Relaxed crystal structures

Ir32O (P-43m), no spin, relaxed in r2SCAN:
{"group": "P-43m", "cell": {"a": 7.752}, "sites": [["O", "1a", 0, 0, 0], ["Ir", "4e", 0.1448, 0.1448, 0.1448], ["Ir", "4e", 0.6253, 0.6253, 0.6253], ["Ir", "12i", 0.3786, 0.3786, 0.1245], ["Ir", "12i", 0.1244, 0.1244, 0.6256]]}

NiIr2 (Immm), relaxed in BEEF-vdW:
{"group": "Immm", "cell": {"a": 2.731, "b": 3.736, "c": 7.943}, "sites": [["Ni", "2a", 0, 0, 0], ["Ir", "4i", 0, 0, 0.3345]]}
